Relaxed structures: bilayer WCu2Se4

The layers stand free in vacuum.

The bilayer (4 Cu, 8 Se and 2 W atoms), relaxed in r2SCAN+rVV10:
14
Lattice="5.516 0 0 0 5.516 0 0 0 22.68" pbc="T T F"
Se 4.169 1.347 7.225
Se 1.347 4.169 7.225
W 0 0 8.622
Cu 2.758 0 8.636
Cu 0 2.758 8.636
Se 1.338 1.338 10.042
Se 4.178 4.178 10.042
Se 4.096 1.42 12.638
Se 1.42 4.096 12.638
Cu 2.758 0 14.044
Cu 0 2.758 14.044
W 2.758 2.758 14.058
Se 1.411 1.411 15.455
Se 4.105 4.105 15.455

One layer alone (2 Cu, 4 Se and 1 W atoms), relaxed in r2SCAN+rVV10:
7
Lattice="5.516 0 0 0 5.516 0 0 0 22.68" pbc="T T F"
Se 4.1 1.416 12.64
Se 1.416 4.1 12.64
Cu 2.758 0 14.047
Cu 0 2.758 14.047
W 2.758 2.758 14.048
Se 1.416 1.416 15.455
Se 4.1 4.1 15.455
